Relaxed structures: Fd-3m Ge(110) on P-43m Cu3TaTe4(100)

3 cells of Ge(110) on 2 of Cu3TaTe4(100), with [001] along [001]; the film is strained by +4.4% and −1.6% in the plane and −1.1% along its normal. The learned potential PET-MAD placed the film on the substrate, for up to three pairs of terminations. DFT then relaxed up to 6 Å on each side of the interface, with the rest of the substrate held and the rest of the film rigid, and the same atoms of each slab alone.

The interface (Cu24Ge66H6Ta8Te32), relaxed in r2SCAN+rVV10:
136
Lattice="0 5.9073 0 -11.8146 0 0 0 0 60.48" pbc="T T F"
Cu -2.958 2.953 7.449
Te -10.353 1.448 8.471
Te -4.544 1.391 8.521
Te -7.371 4.463 8.477
Te -1.373 4.515 8.52
Cu -11.797 2.9 10.038
Ta -8.864 2.954 10.012
Cu -5.928 3.001 10.04
Cu -8.869 5.906 10.028
Cu -2.961 5.907 10.039
Ta -2.958 2.953 10.079
Te -7.33 1.423 11.566
Te -1.429 1.41 11.579
Te -10.402 4.48 11.569
Te -4.487 4.492 11.582
Cu -8.861 2.954 12.989
Cu -2.954 2.954 12.989
Te -10.391 1.424 14.412
Te -4.484 1.424 14.412
Te -7.331 4.484 14.412
Te -1.424 4.484 14.412
Cu -8.861 0 15.942
Cu -2.954 0 15.942
Ta -8.861 2.954 15.942
Cu -5.907 2.954 15.942
Ta -2.954 2.954 15.942
Cu 0 2.954 15.942
Te -7.331 1.424 17.472
Te -1.424 1.424 17.472
Te -10.391 4.484 17.472
Te -4.484 4.484 17.472
Cu -8.861 2.954 18.896
Cu -2.954 2.954 18.896
Te -10.391 1.424 20.32
Te -4.484 1.424 20.32
Te -7.331 4.484 20.32
Te -1.424 4.484 20.32
Cu -8.861 0 21.85
Cu -2.954 0 21.85
Ta -8.861 2.954 21.85
Cu -5.907 2.954 21.85
Ta -2.954 2.954 21.85
Cu 0 2.954 21.85
Te -7.331 1.424 23.379
Te -1.424 1.424 23.379
Te -10.391 4.484 23.379
Te -4.484 4.484 23.379
Cu -8.861 2.954 24.803
Cu -2.954 2.954 24.803
Te -10.392 1.398 26.203
Te -4.459 1.4 26.22
Te -7.338 4.517 26.203
Te -1.456 4.515 26.22
Cu -0.015 2.947 27.667
Ta -8.866 2.959 27.711
Cu -5.902 2.968 27.668
Ta -2.959 2.959 27.75
Cu -8.865 0.005 27.774
Cu -2.958 0.005 27.812
Te -7.27 1.458 29.221
Te -10.463 4.461 29.218
Te -1.443 1.457 29.316
Te -4.478 4.463 29.313
Cu -8.869 2.96 30.591
Ge -9.638 1.014 31.882
Ge -8.114 4.912 31.884
Ge -1.949 0.708 32.005
Ge -3.988 5.222 32.004
Ge -6.148 0.386 32.352
Ge -11.605 5.543 32.351
Ge -1.962 2.271 33.929
Ge -3.981 3.662 33.928
Ge -6.007 2.248 33.957
Ge -11.749 3.683 33.957
Ge -9.823 2.165 34.057
Ge -7.934 3.764 34.06
Ge -1.987 0.764 35.925
Ge -3.957 5.166 35.926
Ge -9.87 0.733 36.022
Ge -5.919 0.753 35.959
Ge -7.889 5.198 36.023
Ge -0.025 5.178 35.959
Ge -9.864 2.225 37.955
Ge -5.926 2.225 37.955
Ge -1.988 2.225 37.955
Ge -7.895 3.705 37.955
Ge -3.957 3.705 37.955
Ge -0.018 3.705 37.955
Ge -9.864 0.751 39.934
Ge -5.926 0.751 39.934
Ge -1.988 0.751 39.934
Ge -7.895 5.178 39.934
Ge -3.957 5.178 39.934
Ge -0.018 5.178 39.934
Ge -9.864 2.225 41.913
Ge -5.926 2.225 41.913
Ge -1.988 2.225 41.913
Ge -7.895 3.705 41.913
Ge -3.957 3.705 41.913
Ge -0.018 3.705 41.913
Ge -9.864 0.751 43.892
Ge -5.926 0.751 43.892
Ge -1.988 0.751 43.892
Ge -7.895 5.178 43.892
Ge -3.957 5.178 43.892
Ge -0.018 5.178 43.892
Ge -9.864 2.225 45.871
Ge -5.926 2.225 45.871
Ge -1.988 2.225 45.871
Ge -7.895 3.705 45.871
Ge -3.957 3.705 45.871
Ge -0.018 3.705 45.871
Ge -9.86 0.753 47.848
Ge -5.922 0.753 47.848
Ge -1.984 0.753 47.848
Ge -7.892 5.178 47.847
Ge -3.954 5.178 47.847
Ge -0.016 5.178 47.847
Ge -9.859 2.229 49.825
Ge -5.921 2.229 49.825
Ge -1.983 2.229 49.825
Ge -7.89 3.701 49.823
Ge -3.952 3.701 49.823
Ge -0.014 3.701 49.823
Ge -9.859 0.721 51.748
Ge -5.921 0.721 51.748
Ge -1.983 0.721 51.748
Ge -7.891 5.21 51.747
Ge -3.953 5.21 51.747
Ge -0.015 5.21 51.747
H -9.86 1.567 53.035
H -5.921 1.567 53.035
H -1.983 1.567 53.035
H -7.886 4.36 53.032
H -3.948 4.36 53.032
H -0.01 4.36 53.032

The strained slab of Fd-3m Ge(110) alone (Ge66H6), relaxed in r2SCAN+rVV10:
72
Lattice="0 5.9073 0 -11.8146 0 0 0 0 34.56" pbc="T T F"
Ge -7.91 5.018 6.696
Ge -3.972 5.018 6.696
Ge -0.034 5.018 6.695
Ge -9.879 0.348 7.455
Ge -5.941 0.348 7.455
Ge -2.003 0.348 7.455
Ge -9.878 2.285 8.897
Ge -5.939 2.285 8.897
Ge -2.001 2.285 8.897
Ge -7.908 3.743 8.87
Ge -3.97 3.743 8.87
Ge -0.032 3.743 8.87
Ge -9.876 0.744 10.877
Ge -5.938 0.744 10.877
Ge -2 0.744 10.877
Ge -7.907 5.174 10.874
Ge -3.969 5.174 10.874
Ge -0.031 5.174 10.874
Ge -9.874 2.23 12.858
Ge -5.936 2.23 12.858
Ge -1.998 2.23 12.858
Ge -7.905 3.71 12.858
Ge -3.967 3.71 12.858
Ge -0.028 3.71 12.858
Ge -9.874 0.756 14.837
Ge -5.936 0.756 14.837
Ge -1.997 0.756 14.837
Ge -7.905 5.184 14.837
Ge -3.967 5.184 14.837
Ge -0.028 5.184 14.837
Ge -9.874 2.23 16.816
Ge -5.936 2.23 16.816
Ge -1.998 2.23 16.816
Ge -7.905 3.71 16.816
Ge -3.967 3.71 16.816
Ge -0.028 3.71 16.816
Ge -9.874 0.756 18.795
Ge -5.936 0.756 18.795
Ge -1.997 0.756 18.795
Ge -7.905 5.184 18.795
Ge -3.967 5.184 18.795
Ge -0.028 5.184 18.795
Ge -9.874 2.23 20.774
Ge -5.936 2.23 20.774
Ge -1.998 2.23 20.774
Ge -7.905 3.71 20.774
Ge -3.967 3.71 20.774
Ge -0.028 3.71 20.774
Ge -9.87 0.759 22.751
Ge -5.932 0.759 22.751
Ge -1.994 0.759 22.751
Ge -7.902 5.184 22.75
Ge -3.964 5.184 22.75
Ge -0.026 5.184 22.75
Ge -9.869 2.234 24.728
Ge -5.931 2.234 24.728
Ge -1.993 2.234 24.728
Ge -7.9 3.706 24.726
Ge -3.962 3.706 24.726
Ge -0.024 3.706 24.726
Ge -9.869 0.727 26.651
Ge -5.931 0.727 26.651
Ge -1.993 0.727 26.651
Ge -7.901 5.215 26.65
Ge -3.963 5.215 26.65
Ge -0.024 5.215 26.65
H -9.87 1.572 27.938
H -5.931 1.572 27.938
H -1.993 1.572 27.938
H -7.896 4.365 27.935
H -3.958 4.365 27.935
H -0.02 4.365 27.935
